Relaxed surfaces of MgPtZnO4 (P4122)

Miller indices refer to the conventional cell with roughly a = 6.0 Å, c = 8.5 Å. A slab's termination, or an adsorbate's site, needn't be the most stable one. Unless it was free, the lattice is the bulk crystal's, which may come from another functional.

A (103) slab (16 Mg, 64 O, 16 Pt and 16 Zn atoms), relaxed in r2SCAN with the first 48 atoms held:
112
Lattice="6.0047 0 0 0 19.9267 0 0 0 25.1255" pbc="T T F"
O 1.537 8.11 10.47
O 4.49 18.047 10.525
Zn 1.501 0.009 10.689
Zn 4.504 9.971 10.69
Mg 4.569 1.821 11.01
Pt 3.002 6.838 10.994
Mg 0 6.862 10.983
Pt 1.462 11.784 11.01
Mg 0 16.707 11.038
Pt 3.002 16.73 11.027
Zn 1.501 3.633 11.332
Zn 4.504 13.597 11.331
O 4.49 5.521 11.496
O 1.537 15.459 11.551
O 5.916 0.462 11.731
O 1.514 5.614 11.693
O 0.089 10.489 11.701
O 2.867 10.486 11.745
O 4.468 15.519 11.678
O 3.138 0.499 11.756
Mg 1.436 9.07 12.294
Pt 4.543 19.033 12.294
O 2.867 7.654 12.843
O 3.138 17.642 12.832
O 4.468 2.621 12.91
O 0.089 7.651 12.887
O 1.514 12.526 12.895
O 5.916 17.678 12.857
O 1.537 2.681 13.037
O 4.49 12.619 13.092
Zn 4.504 4.543 13.257
Zn 1.501 14.507 13.256
Mg 0 1.433 13.55
Pt 3.002 1.41 13.561
Pt 1.462 6.356 13.577
Mg 0 11.278 13.605
Pt 3.002 11.302 13.594
Mg 4.569 16.319 13.577
Zn 4.504 8.169 13.898
Zn 1.501 18.131 13.899
O 4.49 0.093 14.063
O 1.537 10.03 14.118
O 4.468 10.091 14.245
O 1.514 0.186 14.26
O 0.089 5.061 14.268
O 2.867 5.057 14.312
O 3.138 14.997 14.323
O 5.916 14.96 14.298
Mg 1.698 19.771 7.452
O 0.096 8.327 7.599
O 1.519 3.364 7.737
O 2.982 18.385 7.67
O 0.206 18.536 7.66
O 4.491 13.409 7.852
O 4.47 3.503 7.982
O 1.548 13.379 7.969
Pt 3.003 2.193 8.367
Zn 4.518 15.183 8.431
Pt 1.51 17.253 8.402
Mg 0.02 2.314 8.55
Zn 1.528 5.075 8.483
Mg 4.782 7.302 8.45
Pt 3.075 12.224 8.512
Mg 5.985 12.238 8.468
Zn 4.565 18.994 8.667
Zn 1.103 9.114 8.85
O 1.465 0.962 8.974
O 4.537 0.997 9.045
O 4.545 10.934 8.966
O 3.169 5.97 9.123
O 0.083 15.967 9.129
O 5.922 5.83 9.165
O 1.528 10.996 9.153
O 2.866 15.892 9.193
Mg 1.406 14.493 9.625
Pt 4.519 4.509 9.729
O 5.893 3.194 10.35
O 4.463 8.041 10.309
O 2.854 13.07 10.272
O 1.541 17.932 10.314
O 3.147 3.188 10.372
O 0.09 13.103 10.359
Mg 1.452 3.607 14.921
Pt 4.535 13.643 14.871
O 2.841 2.139 15.424
O 3.109 12.271 15.404
O 0.114 2.122 15.456
O 1.546 7.107 15.494
O 5.879 12.279 15.45
O 4.473 17.15 15.459
O 1.481 17.184 15.563
O 4.662 7.142 15.696
Zn 1.376 9.153 15.919
Zn 4.414 19.054 15.891
Pt 2.932 15.953 16.043
Zn 4.507 2.829 16.149
Mg 4.52 10.934 16.131
Zn 1.465 13.11 16.088
Mg 6.001 15.965 16.109
Pt 1.438 0.711 16.175
Mg 0.042 5.745 16.182
Pt 3.053 5.824 16.165
O 1.587 4.633 16.644
O 4.449 14.687 16.573
O 4.515 4.598 16.698
O 5.686 9.547 16.779
O 1.487 14.819 16.796
O 0.018 19.63 16.822
O 2.884 19.67 16.874
O 3.041 9.911 17.006
Pt 4.09 8.339 17.171
O 3.328 6.797 17.854
